Relaxed surfaces of TiWSiP2O12 (P-1)

Miller indices refer to the conventional cell with roughly a = 8.8 Å, b = 8.8 Å, c = 8.9 Å, alpha = 58.0°, beta = 58.0°, gamma = 58.0°. A slab's termination, or an adsorbate's site, needn't be the most stable one. Unless it was free, the lattice is the bulk crystal's, which may come from another functional.

A (101) slab (48 O, 8 P, 4 Si, 4 Ti and 4 W atoms), relaxed in r2SCAN+rVV10+U with the first 24 atoms held:
68
Lattice="8.5368 0 0 0.0677 8.7629 0 0 0 26.8603" pbc="T T F"
O 6.993 4.963 11.427
O 7.284 7.712 11.424
Ti 8.57 6.259 11.634
W 4.243 1.837 11.716
O 1.146 4.619 11.854
O 1.521 7.309 11.925
Si 3.107 7.383 12.042
O 3.472 0.206 12.116
P 1.183 3.133 12.088
O 2.701 2.769 12.264
O 0.422 2.614 13.272
O 5.026 1.991 13.363
O 3.578 6.772 13.498
O 8.182 6.149 13.589
O 5.903 5.994 14.597
O 5.132 8.557 14.744
Si 5.497 1.38 14.818
P 7.422 5.63 14.772
O 7.084 1.454 14.935
O 7.458 4.144 15.006
W 4.362 6.926 15.144
Ti 0.035 2.504 15.226
O 1.32 1.05 15.436
O 1.611 3.799 15.433
O 7.839 2.03 7.31
O 3.933 1.474 7.482
O 1.592 1.216 8.466
O 0.898 3.839 8.477
P 3.146 0.965 8.595
O 2.878 5.592 8.617
W 8.536 2.159 8.837
O 3.301 8.198 8.873
Si 1.413 5.219 8.997
O 5.553 5.156 9.326
Ti 4.341 6.658 9.258
O 5.877 7.832 9.324
O 7.772 0.543 9.578
O 7.033 3.189 9.598
O 0.401 6.158 9.733
O 3.485 1.665 9.969
P 6.717 8.598 10.332
P 6.208 4.234 10.36
O 0.756 2.404 10.825
O 5.809 0.916 11.041
O 3.974 6.548 10.991
O 5.075 3.461 11.104
O 3.53 5.302 15.756
O 2.795 7.847 15.819
O 4.631 2.215 15.87
O 7.849 6.359 16.035
P 1.888 0.165 16.528
P 2.396 4.529 16.5
O 5.12 7.098 16.892
O 8.203 2.605 17.128
O 1.571 5.574 17.262
O 0.833 8.22 17.282
O 2.728 0.931 17.536
O 3.052 3.607 17.534
Ti 4.264 2.105 17.602
Si 7.192 3.544 17.864
O 5.304 0.565 17.988
W 0.068 6.604 18.024
O 5.726 3.171 18.243
P 5.458 7.798 18.265
O 7.707 4.924 18.383
O 7.013 7.547 18.395
O 4.671 7.289 19.379
O 0.766 6.733 19.55

A (110) slab (48 O, 8 P, 4 Si, 4 Ti and 4 W atoms), relaxed in r2SCAN+rVV10+U with the first 28 atoms held:
68
Lattice="8.4835 0 0 0.006 8.8744 0 0 0 26.8273" pbc="T T F"
O 2.753 1.378 11.119
O 3.482 3.949 11.225
O 1.094 8.248 11.401
O 1.483 5.577 11.529
W 4.207 2.345 11.722
Ti 0.059 6.758 11.735
O 6.885 7.86 11.879
O 7.285 5.153 11.958
P 5.402 8.029 12.025
P 7.273 3.661 12.089
O 5.072 0.655 12.22
O 5.805 3.209 12.339
O 8.169 3.06 13.151
O 4.946 7.352 13.368
O 3.489 2.457 13.459
O 0.266 6.749 13.676
O 2.63 6.601 14.488
O 3.356 0.28 14.608
P 1.162 6.148 14.738
P 3.033 1.78 14.802
O 1.55 1.949 14.948
O 1.149 4.656 14.869
Ti 8.376 3.051 15.092
W 4.228 7.465 15.105
O 6.952 4.232 15.298
O 7.34 1.561 15.426
O 4.952 5.86 15.602
O 5.682 8.431 15.709
O 7.886 6.578 7.289
O 4.49 2.09 7.574
O 6.903 1.881 8.424
P 5.332 1.48 8.592
O 7.586 4.433 8.612
P 7.369 6.099 8.564
O 5.835 6.209 8.796
O 5.365 8.836 8.766
W 8.345 2.835 9.139
Ti 4.26 7.237 9.17
O 2.775 8.382 9.238
O 3.16 5.75 9.332
O 0.793 1.235 9.41
O 1.417 3.772 9.581
O 8.102 6.545 9.836
O 5.075 2.106 10.04
Si 1.832 0.272 10.279
Si 2.368 4.861 10.396
O 7.645 2.837 10.803
O 4.517 7.35 11.009
O 3.918 2.459 15.818
O 0.79 6.973 16.024
Si 6.067 4.948 16.431
Si 6.597 0.663 16.548
O 3.359 7.703 16.787
O 0.333 3.264 16.991
O 7.018 6.037 17.247
O 7.642 8.574 17.418
O 5.275 4.059 17.495
O 5.66 1.427 17.589
Ti 4.175 2.572 17.657
W 0.09 6.974 17.689
O 2.599 3.6 18.032
O 3.07 0.973 18.061
O 0.849 5.376 18.215
P 3.103 8.329 18.235
P 1.066 3.71 18.263
O 1.531 7.929 18.403
O 3.945 7.72 19.253
O 0.549 3.232 19.538

A (101) slab (72 O, 12 P, 6 Si, 6 Ti and 6 W atoms), relaxed in r2SCAN+rVV10+U with the first 38 atoms held:
102
Lattice="8.5368 0 0 0.0677 8.7629 0 0 0 32.9881" pbc="T T F"
O 0.422 2.614 13.272
O 5.026 1.991 13.363
O 3.578 6.772 13.498
O 8.182 6.149 13.589
O 5.903 5.994 14.597
O 5.132 8.557 14.744
Si 5.497 1.38 14.818
P 7.422 5.63 14.772
O 7.084 1.454 14.935
O 7.458 4.144 15.006
W 4.362 6.926 15.144
Ti 0.035 2.504 15.226
O 1.32 1.05 15.436
O 1.611 3.799 15.433
O 3.579 5.271 15.719
O 2.813 7.837 15.821
O 4.613 2.108 15.923
O 7.861 6.405 16.038
P 1.927 0.196 16.529
P 2.446 4.504 16.459
O 5.117 7.057 16.951
O 8.296 2.592 17.065
O 1.627 5.625 17.167
O 0.861 8.191 17.27
O 2.761 0.9 17.555
O 3.052 3.649 17.552
Ti 4.338 2.195 17.762
W 0.078 6.536 17.844
O 5.451 0.555 17.982
O 5.826 3.245 18.053
Si 7.412 3.319 18.17
O 7.845 4.906 18.244
P 5.555 7.833 18.216
O 7.074 7.468 18.392
O 4.795 7.314 19.399
O 0.862 6.691 19.49
O 7.883 2.708 19.626
O 3.95 2.085 19.717
O 7.853 2.114 7.22
O 3.943 1.333 7.566
O 1.534 1.083 8.394
P 3.075 0.795 8.602
W 8.51 2.076 8.765
O 0.914 3.693 8.754
O 3.168 8.021 8.836
O 5.541 5.098 9.316
O 5.776 7.739 9.269
O 7.612 0.496 9.424
O 2.803 5.321 9.369
Ti 4.206 6.528 9.387
O 7.049 3.119 9.67
Si 1.325 4.884 9.739
O 0.237 6.061 9.826
O 3.37 1.482 10.017
P 6.597 8.552 10.222
P 6.184 4.182 10.343
O 0.735 1.941 10.877
O 5.705 0.838 11.002
O 5.025 3.406 11.063
O 4.107 6.797 11.127
O 1.088 4.36 11.387
O 6.926 4.934 11.442
O 7.24 7.736 11.358
Ti 8.367 6.309 11.617
W 4.199 1.812 11.701
O 1.493 7.152 11.899
P 1.146 2.861 11.976
Si 3.029 7.452 12.131
O 3.342 0.25 12.296
O 2.688 2.794 12.267
O 1.684 1.906 20.721
O 1.03 4.449 20.692
Si 1.411 6.01 20.857
P 3.226 1.839 21.013
O 2.947 6.31 21.089
W 0.173 2.887 21.287
Ti 4.61 7.153 21.371
O 6.051 8.528 21.546
O 3.285 0.339 21.601
O 5.737 5.727 21.63
O 7.884 1.294 21.925
O 0.333 6.666 21.862
O 7.204 3.861 21.986
O 3.638 2.759 22.111
P 6.726 0.517 22.645
P 6.38 4.91 22.766
O 1.003 3.218 22.971
O 4.203 7.401 23.162
Si 3.115 8.578 23.249
O 5.861 1.581 23.318
O 5.298 4.203 23.564
Ti 0.234 6.935 23.601
O 1.637 8.141 23.62
O 7.201 5.723 23.719
O 7.437 8.364 23.672
O 3.458 1.007 24.234
W 4.4 2.623 24.223
O 1.272 5.441 24.153
P 1.298 3.904 24.386
O 2.839 3.616 24.594
O 0.43 3.366 25.422
O 5.056 2.586 25.768

A (110) slab (72 O, 12 P, 6 Si, 6 Ti and 6 W atoms), relaxed in r2SCAN+rVV10+U with the first 38 atoms held:
102
Lattice="8.4835 0 0 0.006 8.8744 0 0 0 32.9161" pbc="T T F"
O 8.169 3.06 13.151
O 4.946 7.352 13.368
O 3.489 2.457 13.459
O 0.266 6.749 13.676
O 2.63 6.601 14.488
O 3.356 0.28 14.608
P 1.162 6.148 14.738
P 3.033 1.78 14.802
O 1.55 1.949 14.948
O 1.149 4.656 14.869
Ti 8.376 3.051 15.092
W 4.228 7.465 15.105
O 6.952 4.232 15.298
O 7.34 1.561 15.426
O 4.952 5.86 15.602
O 5.682 8.431 15.709
O 3.895 2.387 15.875
O 0.78 6.828 16.088
Si 6.061 4.945 16.407
Si 6.598 0.66 16.509
O 3.403 7.652 16.828
O 0.281 3.219 17.041
O 6.984 6.049 17.207
O 7.713 8.62 17.314
O 5.319 4.044 17.49
O 5.708 1.373 17.618
Ti 4.284 2.555 17.824
W 8.438 7.015 17.811
O 3.027 0.95 18.047
O 2.626 3.656 17.968
P 1.144 3.825 18.114
P 3.02 8.332 18.178
O 0.82 5.326 18.308
O 1.552 7.879 18.428
O 3.916 7.731 19.24
O 0.687 3.149 19.457
O 7.72 7.128 19.548
O 4.491 2.546 19.765
O 8.008 6.666 7.302
O 4.453 2.182 7.637
O 6.895 1.958 8.407
P 7.362 6.147 8.498
P 5.349 1.533 8.582
O 7.548 4.494 8.555
O 5.823 6.268 8.62
O 5.407 0.015 8.704
O 2.829 8.452 9.143
W 8.298 2.93 9.186
Ti 4.324 7.307 9.176
O 0.807 1.345 9.297
O 3.225 5.813 9.305
O 1.393 3.869 9.515
O 7.973 6.572 9.852
Si 1.834 0.347 10.12
O 5.11 2.094 10.076
Si 2.388 4.915 10.317
O 7.615 2.955 10.835
O 2.743 1.393 11.049
O 4.699 7.423 10.983
O 3.442 3.947 11.154
O 1.045 8.338 11.195
O 1.517 5.656 11.435
Ti 0.086 6.825 11.638
W 4.164 2.353 11.68
O 7.278 5.188 12.003
O 6.958 7.983 12.006
P 5.479 8.098 12.11
P 7.199 3.726 12.213
O 5.037 0.676 12.285
O 5.756 3.263 12.405
O 6.903 2.342 20.511
O 7.623 4.93 20.631
P 5.461 1.88 20.703
P 7.187 6.382 20.806
O 5.381 0.417 20.913
O 5.708 6.497 20.91
W 0.013 3.253 21.236
Ti 4.096 7.655 21.278
O 2.665 8.824 21.481
O 3.137 6.142 21.721
O 0.734 1.659 21.762
O 1.433 4.212 21.867
O 7.967 7.057 21.933
O 5.045 2.651 22.081
Si 1.788 0.69 22.599
O 7.55 3.511 22.84
Si 2.343 5.259 22.796
O 4.693 7.908 23.065
O 2.783 1.737 23.401
O 3.369 4.261 23.619
O 0.958 8.667 23.611
W 4.362 2.676 23.73
Ti 8.342 7.173 23.74
O 1.353 6.028 23.773
O 7.253 5.59 24.212
P 7.31 4.073 24.334
O 6.842 8.212 24.296
O 5.112 1.112 24.361
P 5.304 8.333 24.418
O 5.764 3.648 24.509
O 8.206 3.424 25.279
O 4.657 7.815 25.614
